Relaxed structures from a DFT study of gaseous RuO2(OH); name: hydroxodioxoruthenium

They can include metastable forms and fragments. An ion may have rearranged or come apart. Learned potentials proposed many of the starting structures.

The neutral form of RuO2(OH) (1 H, 3 O and 1 Ru atoms, doublet), relaxed in ωB97X-D3(BJ):
5
pbc="F F F"
Ru 0.112 -0.412 -0.433
O 1.661 -0.255 -0.972
O -1.234 -0.637 -1.356
O -0.195 0.184 1.294
H -0.344 1.119 1.467

The cation of RuO2(OH) (1 H, 3 O and 1 Ru atoms, charge +1, singlet), relaxed in ωB97X-D3(BJ):
5
pbc="F F F"
Ru 0.012 -0.417 -0.503
O 1.527 -0.292 -1.069
O -1.174 0.119 -1.471
O -0.196 -0.088 1.222
H -0.169 0.678 1.821

The anion of RuO2(OH) (1 H, 3 O and 1 Ru atoms, charge -1, singlet), relaxed in ωB97X-D3(BJ):
5
pbc="F F F"
Ru 0.111 -0.374 -0.466
O 1.747 -0.422 -0.832
O -1.302 -0.816 -1.253
O -0.223 0.33 1.318
H -0.334 1.282 1.233
